Relaxed structures: I4/mmm Gd2BiO2(103) on Fm-3m CoSi2(110)

4 cells of Gd2BiO2(103) on 7 of CoSi2(110), with [3-1-1] along [1-11]; the film is strained by +1.3% and −0.6% in the plane and −0.2% along its normal. The learned potential PET-MAD placed the film on the substrate, for up to three pairs of terminations. DFT then relaxed up to 6 Å on each side of the interface, with the rest of the substrate held and the rest of the film rigid, and the same atoms of each slab alone.

The strained slab of I4/mmm Gd2BiO2(103) alone (16 Bi, 32 Gd and 32 O atoms), relaxed in r2SCAN+rVV10:
80
Lattice="-7.5065 5.3079 0 -11.2598 -10.6159 0 0 0 24" pbc="T T F"
O -11.89 -6.4 6.807
O -9.073 -3.744 6.807
O -6.253 -1.096 6.809
O -3.439 1.559 6.811
Gd -12.709 -8.345 7.515
Gd -9.899 -5.687 7.512
Gd -7.079 -3.04 7.513
Gd -4.262 -0.387 7.516
Gd -13.333 -4.87 7.646
Bi -16.823 -3.955 7.62
Gd -10.509 -2.21 7.647
Bi -14.005 -1.268 7.638
Gd -7.694 0.436 7.65
Bi -11.176 1.352 7.603
Gd -4.884 3.09 7.649
Bi -8.381 3.995 7.615
O -14.141 -6.826 8.319
O -11.331 -4.167 8.313
O -8.508 -1.522 8.322
O -5.693 1.133 8.321
O -13.581 -4.592 9.81
O -10.764 -1.939 9.813
O -7.946 0.711 9.816
O -5.135 3.368 9.814
Bi -11.021 -7.382 10.535
Gd -17.873 -5.668 10.485
Bi -8.21 -4.728 10.541
Gd -15.057 -3.01 10.486
Bi -5.385 -2.079 10.531
Gd -12.241 -0.358 10.486
Bi -2.584 0.575 10.543
Gd -9.423 2.295 10.486
Gd -14.418 -6.524 10.566
Gd -11.603 -3.871 10.562
Gd -8.787 -1.219 10.568
Gd -5.971 1.434 10.568
O -15.869 -4.971 11.261
O -13.052 -2.318 11.262
O -10.237 0.335 11.261
O -7.422 2.989 11.264
O -18.169 -5.332 12.723
O -15.354 -2.678 12.723
O -12.539 -0.024 12.723
O -9.724 2.63 12.723
Gd -12.1 -9.101 13.391
Gd -9.286 -6.447 13.391
Gd -6.47 -3.793 13.391
Gd -3.656 -1.139 13.391
Bi -12.724 -5.558 13.466
Gd -16.186 -4.618 13.455
Bi -9.909 -2.904 13.466
Gd -13.371 -1.964 13.455
Bi -7.094 -0.25 13.466
Gd -10.556 0.69 13.455
Bi -4.279 2.404 13.466
Gd -7.741 3.344 13.455
O -10.138 -8.367 14.134
O -7.323 -5.713 14.134
O -4.508 -3.059 14.134
O -1.693 -0.405 14.134
O -12.359 -8.823 15.624
O -9.544 -6.17 15.624
O -6.729 -3.515 15.624
O -3.914 -0.861 15.624
Gd -10.394 -8.089 16.269
Bi -17.176 -6.385 16.328
Gd -7.579 -5.435 16.269
Bi -14.361 -3.731 16.328
Gd -4.764 -2.781 16.269
Bi -11.546 -1.077 16.328
Gd -1.949 -0.128 16.269
Bi -8.731 1.577 16.328
Gd -13.768 -7.325 16.396
Gd -10.953 -4.671 16.396
Gd -8.138 -2.017 16.396
Gd -5.323 0.637 16.396
O -11.807 -6.588 17.098
O -8.992 -3.934 17.098
O -6.177 -1.28 17.098
O -3.362 1.374 17.098
